Relaxed surfaces of YInSe3 (R3m)

Miller indices refer to the conventional cell with roughly a = 4.1 Å, c = 29.2 Å. A slab's termination, or an adsorbate's site, needn't be the most stable one. Unless it was free, the lattice is the bulk crystal's, which may come from another functional.

A (0001) slab (2 In, 6 Se and 2 Y atoms), relaxed in r2SCAN+D4 with the first 4 atoms held:
10
Lattice="4.1457 0 0 -2.0729 3.5903 0 0 0 31.7539" pbc="T T F"
Y 2.073 1.197 12.989
Se 0 0 14.399
Se 0 2.394 17.355
In 2.073 1.197 18.474
Se 0 0 7.619
In 0 2.394 8.765
Se 0 2.394 11.278
Se 2.073 1.197 20.988
Y 0 0 22.713
Se 0 2.394 24.083

A (11-20) slab (6 In, 18 Se and 6 Y atoms), relaxed in r2SCAN+D4:
30
Lattice="7.1806 0 0 2.3935 9.705 0 0 0 25.6643" pbc="T T F"
Se 7.261 8.155 7.247
Se 2.255 1.23 7.468
Se 4.815 4.617 7.542
Y 2.459 9.554 7.964
In 6.923 5.863 8.132
Y 3.569 0.037 9.518
Se 1.182 4.371 9.722
In 3.626 5.344 9.662
Se 6.005 1.381 9.779
Se 3.665 7.933 9.856
Se 2.418 1.372 11.716
Se 7.184 8.001 11.67
Se 4.833 4.325 11.799
In 7.217 5.465 11.861
Y 2.418 9.674 11.896
In 3.627 5.465 13.803
Y 6.008 9.674 13.768
Se 6.008 1.372 13.948
Se 1.242 4.325 13.865
Se 3.593 8.001 13.994
Se 7.255 7.933 15.808
Se 2.415 1.381 15.885
Se 4.772 4.371 15.942
In 7.216 5.344 16.002
Y 7.159 0.037 16.146
In 3.333 5.863 17.532
Y 6.05 9.554 17.7
Se 1.224 4.617 18.123
Se 5.845 1.23 18.196
Se 3.671 8.155 18.417

A (10-17) slab (12 In, 36 Se and 12 Y atoms), relaxed in r2SCAN+D4 with the first 30 atoms held:
60
Lattice="8.2914 0 0 -2.0729 12.8206 0 0 0 31.6068" pbc="T T F"
Se 2.073 7.219 12.911
Se 6.219 7.219 12.911
In 0 8.848 13.086
In 4.146 8.848 13.086
Se 0 4.2 13.936
Se 4.146 4.2 13.936
Y 2.073 2.35 13.952
Y 6.219 2.35 13.952
Se 0 0.293 14.147
Se 4.146 0.293 14.147
Se 0 9.565 15.629
Se 4.146 9.565 15.629
In 2.073 11.194 15.803
In 6.219 11.194 15.803
Y 0 4.696 16.67
Y 4.146 4.696 16.67
Se 2.073 6.546 16.654
Se 6.219 6.546 16.654
Se 2.073 2.639 16.865
Se 6.219 2.639 16.865
Se 2.073 11.911 18.346
Se 6.219 11.911 18.346
In 2.073 0.72 18.521
In 6.219 0.72 18.521
Y 2.073 7.042 19.388
Y 6.219 7.042 19.388
Se 0 8.892 19.372
Se 4.146 8.892 19.372
Se 0 4.985 19.583
Se 4.146 4.985 19.583
Se 2.072 8.407 8.521
Se 6.219 8.426 8.537
Se 2.071 12.19 8.462
Se 6.221 12.167 8.51
In -0.035 2.811 8.737
Y 0.014 10.303 8.814
Y 4.131 10.306 8.802
Se 4.147 4.956 10.021
In 2.162 6.51 10.26
In 6.131 6.512 10.252
Se 0 5.128 10.409
Y 4.144 0.11 11.132
Se 2.015 1.897 11.165
Se 6.274 1.898 11.165
Y 6.218 12.799 11.237
Se 0.044 10.859 11.534
Se 4.1 10.855 11.526
Se 2.063 1.434 21.04
Se 6.229 1.368 21.058
In -0.042 3.047 21.261
In 4.186 3.03 21.265
Y 0.161 9.326 22.052
Y 3.983 9.322 22.053
Se 2.071 7.292 22.385
Se 2.075 11.141 22.438
Se 6.218 7.576 22.811
In 2.076 4.918 23.38
Se 6.218 9.864 23.62
Se -0.183 3.927 23.663
Se 4.341 3.936 23.653

A (1 0 -1 10) slab (6 In, 18 Se and 6 Y atoms), relaxed in r2SCAN+D4 with the first 15 atoms held:
30
Lattice="4.1457 0 0 0 15.4082 0 0 0 29.5875" pbc="T T F"
Se 0 3.286 12.173
Y 2.073 1.469 12.514
In 2.073 10.501 12.777
Se 0 8.866 12.892
Se 0 14.886 13.069
Se 2.073 6.075 14.434
Y 0 4.257 14.776
In 0 13.289 15.038
Se 2.073 11.655 15.153
Se 2.073 2.266 15.331
Se 0 8.864 16.696
Y 2.073 7.046 17.037
In 2.073 0.67 17.3
Se 0 14.444 17.415
Se 0 5.055 17.592
Se 0 12.907 7.669
Y 2.073 11.151 8.353
Se 0 9.243 8.458
Se 2.073 0.557 9.911
Y 0 14.163 10.153
In 0 7.599 10.437
Se 2.073 6.117 10.584
Se 2.073 12.23 10.923
Y 0 10.146 19.109
In 0 3.295 19.444
Se 2.073 11.806 19.421
Se 2.073 1.714 19.726
Se 2.073 8.311 20.07
In 2.073 5.922 20.714
Se 0 4.634 21.737
